Relaxed structures: I-42m Zr3GeO8(103) on I-42d CuAlS2(101)

2 cells of Zr3GeO8(103) on 3 of CuAlS2(101), with [31-1] along [1-3-1]; the film is strained by +3.8% and −2.7% in the plane and −0.8% along its normal. The learned potential PET-MAD placed the film on the substrate, for up to three pairs of terminations. DFT then relaxed up to 6 Å on each side of the interface, with the rest of the substrate held and the rest of the film rigid, and the same atoms of each slab alone.

The interface (Al24Cu24Ge14O112S48Zr42), relaxed in r2SCAN+rVV10:
264
Lattice="7.9158 5.8518 0 -7.9158 5.8518 0 0 0 51.84" pbc="T T F"
S 1.328 1.626 6.54
S -1.311 7.478 6.54
S 3.966 7.478 6.54
S -3.97 5.178 7.472
S 1.307 5.178 7.472
S 6.584 5.178 7.472
Al -3.052 3.203 7.698
Al 2.225 3.203 7.698
Al -0.414 9.055 7.698
Al 0.011 0.973 8.178
Al -2.628 6.825 8.178
Al 2.65 6.825 8.178
S -1.227 2.791 8.881
S -3.866 8.643 8.881
S 1.412 8.643 8.881
Cu -5.121 4.574 9.34
Cu 0.156 4.574 9.34
Cu 5.434 4.574 9.34
S -6.626 6.269 9.994
S -1.349 6.269 9.994
S 3.929 6.269 9.994
Cu -2.68 2.208 10.544
Cu 2.597 2.208 10.544
Cu -0.042 8.059 10.544
S -3.945 4.004 11.221
S 1.332 4.004 11.221
S -1.307 9.855 11.221
Al -2.639 5.755 11.768
Al 2.639 5.755 11.768
Al 0 11.607 11.768
S -1.285 1.663 12.357
S -3.923 7.515 12.357
S 1.354 7.515 12.357
Al 0 3.424 12.946
Al -2.639 9.276 12.946
Al 2.639 9.276 12.946
S -6.597 5.169 13.504
S -1.319 5.169 13.504
S 3.958 5.169 13.504
Cu -5.277 6.945 14.123
Cu 0 6.945 14.123
Cu 5.277 6.945 14.123
S 1.285 2.853 14.712
S -1.354 8.705 14.712
S 3.923 8.705 14.712
Cu -2.639 4.614 15.301
Cu 2.639 4.614 15.301
Cu 0 10.466 15.301
S -3.958 6.39 15.921
S 1.319 6.39 15.921
S 6.597 6.39 15.921
Al 0 2.283 16.479
Al -2.639 8.134 16.479
Al 2.639 8.134 16.479
S -1.285 4.043 17.067
S 3.993 4.043 17.067
S 1.354 9.895 17.067
Al -5.277 5.803 17.656
Al 0 5.803 17.656
Al 5.277 5.803 17.656
S 1.319 1.696 18.214
S -1.319 7.548 18.214
S 3.958 7.548 18.214
Cu -2.639 3.472 18.834
Cu 2.639 3.472 18.834
Cu 0 9.324 18.834
S -3.97 5.238 19.421
S 1.294 5.23 19.412
S 6.541 5.224 19.426
Cu 0.033 1.089 20.021
Cu 2.673 6.957 20.027
Cu -2.605 6.98 20.055
S -1.291 2.886 20.58
S -3.975 8.73 20.631
S 1.377 8.769 20.577
Al -5.232 4.648 21.203
Al 0.02 4.622 21.17
Al 5.238 4.641 21.18
S -6.582 6.345 21.807
S -1.195 6.433 21.794
S 3.939 6.384 21.85
Al -2.561 2.27 22.34
Al 0.078 8.242 22.327
Al 2.615 2.275 22.379
S -3.839 4.079 22.916
S 1.373 4.106 22.893
S -1.271 9.961 22.856
Cu -2.919 6.173 23.154
Cu 2.781 5.888 23.726
Cu -7.662 5.795 23.785
S -1.418 1.476 24.049
S 1.244 7.774 24.17
Cu -2.58 8.706 24.156
S -4.344 7.47 24.276
Cu 0.11 3.005 24.371
Cu 3.221 8.785 24.683
O -6.841 5.377 25.561
O 2.709 5.694 25.673
O -1.567 9.012 25.825
O -3.226 2.605 25.997
O 0.508 3.757 26.115
Zr 4.549 6.438 26.13
Zr 0.45 9.344 26.1
Zr -1.309 3.163 26.819
Zr -5.206 6.11 26.791
O -3.2 6.539 26.821
O 2.562 9.75 26.821
O 6.567 6.805 26.882
Zr 1.054 5.667 26.961
Zr -3.014 8.644 27.201
O 2.816 2.318 27.291
O -0.986 5.176 27.399
O 0.729 7.705 27.376
O 4.712 4.87 27.513
O 3.518 7.074 27.902
O -0.346 10.044 27.921
Ge 3.395 8.842 28.087
Ge 7.346 5.919 28.178
O -6.786 6.426 28.298
O -2.835 3.484 28.388
O 2.007 4.859 28.493
O -0.385 2.682 28.634
O -1.86 7.887 28.633
O -4.423 5.535 28.692
Zr -2.323 5.847 28.778
Zr 1.661 2.829 28.884
Zr 3.993 5.605 29.445
O 2.248 9.031 29.449
O 6.203 6.146 29.499
Zr 0.062 8.502 29.452
O 3.907 3.429 29.567
O -0.062 6.404 29.614
Zr -1.752 2.624 30.255
Zr -5.703 5.489 30.254
O 0.364 10.528 30.339
O 4.332 7.595 30.355
O 2.082 1.652 30.465
O -1.884 4.608 30.452
O 0.761 3.757 30.747
O -3.201 6.694 30.737
Ge 0.696 5.513 30.92
Ge -3.233 8.441 30.933
O 2.433 5.933 31.024
O -1.511 8.888 31.069
O 4.872 5.17 31.43
O 0.914 8.096 31.43
O -0.529 1.544 31.497
O -4.487 4.469 31.497
Zr 6.892 5.406 31.653
Zr 2.934 8.332 31.653
Zr 1.337 2.349 32.327
O 3.574 2.893 32.293
Zr -2.621 5.275 32.327
O -0.384 5.818 32.293
O -2.553 3.076 32.38
O -6.511 6.002 32.38
Zr 3.546 5.146 33.033
Zr -0.412 8.072 33.033
O 1.671 4.323 33.166
O -2.287 7.249 33.166
O 3.354 7.151 33.263
O -0.604 10.077 33.263
O 5.969 6.306 33.575
O 2.011 9.232 33.575
Ge -1.934 2.204 33.784
Ge -5.892 5.13 33.784
O -0.213 2.639 33.93
O -4.17 5.565 33.93
O 2.204 1.884 34.268
O 4.72 4.109 34.335
O -1.753 4.81 34.268
O 0.762 7.035 34.335
Zr 0.268 5.045 34.491
Zr -3.69 7.971 34.491
O -3.051 2.532 35.131
O -7.009 5.458 35.131
Zr 6.586 4.915 35.166
O 2.696 5.642 35.218
Zr 2.628 7.841 35.166
O -1.262 8.568 35.218
Zr 0.879 1.861 35.871
Zr -3.079 4.786 35.871
O -0.996 1.037 36.004
O -4.954 3.963 36.004
O 0.687 3.865 36.102
O -3.271 6.791 36.102
O 3.302 3.02 36.413
O -0.656 5.946 36.413
Ge 3.315 4.769 36.623
Ge -0.643 7.695 36.623
O 5.036 5.205 36.768
O 1.078 8.131 36.768
O 3.495 7.375 37.107
O -0.463 10.301 37.107
O -1.905 3.749 37.174
O -5.863 6.675 37.174
Zr 5.516 7.611 37.329
Zr 1.558 10.537 37.329
Zr -0.039 4.555 38.004
O 2.198 5.098 37.969
Zr -3.997 7.481 38.004
O -1.76 8.024 37.969
O 0.029 2.356 38.056
O -3.929 5.282 38.056
Zr 2.17 7.352 38.709
Zr -1.788 10.278 38.709
O 4.252 3.603 38.843
O 0.294 6.529 38.843
O 5.936 6.431 38.94
O 1.978 9.357 38.94
O -3.323 2.66 39.252
O -7.281 5.586 39.252
Ge 0.648 1.483 39.461
Ge -3.31 4.409 39.461
O 2.369 1.919 39.606
O -1.589 4.845 39.606
O 0.828 4.09 39.945
O -3.13 7.015 39.945
O 3.366 6.298 40.004
O -0.592 9.224 40.004
Zr 2.865 4.319 40.178
Zr -1.093 7.245 40.178
O -0.486 1.87 40.755
O -4.444 4.796 40.755
Zr 5.258 7.118 40.811
Zr 1.3 10.044 40.811
O 5.321 4.888 40.855
O 1.363 7.814 40.855
Zr -0.51 4.085 41.505
Zr -4.468 7.011 41.505
O 3.282 3.143 41.786
O -2.358 3.261 41.77
O -0.676 6.069 41.786
O -6.316 6.187 41.77
O 1.989 5.222 42.16
O -1.969 8.148 42.16
Ge 1.965 6.99 42.297
Ge -1.993 9.916 42.297
O 3.73 7.334 42.46
O -0.228 10.26 42.46
O 6.133 6.535 42.668
O 2.175 9.461 42.668
O 0.55 3.022 42.958
O -3.408 5.947 42.958
Zr 0.158 0.894 43.163
Zr -3.8 3.821 43.163
O 4.864 4.428 43.634
O 0.906 7.354 43.634
Zr 2.706 4.031 43.785
Zr -1.252 6.957 43.785
O -1.256 4.763 43.986
O -5.214 7.689 43.986
Zr 4.809 6.665 44.266
Zr 0.851 9.591 44.266
Ge -0.243 3.494 44.617
Ge -4.201 6.42 44.617
O -3.569 2.654 44.707
O -7.527 5.58 44.707
O -0.965 1.934 44.829
O -4.923 4.86 44.829
O 3.188 5.74 44.781
O -0.77 8.666 44.781
O 1.255 3.997 45.283
O -2.703 6.923 45.283
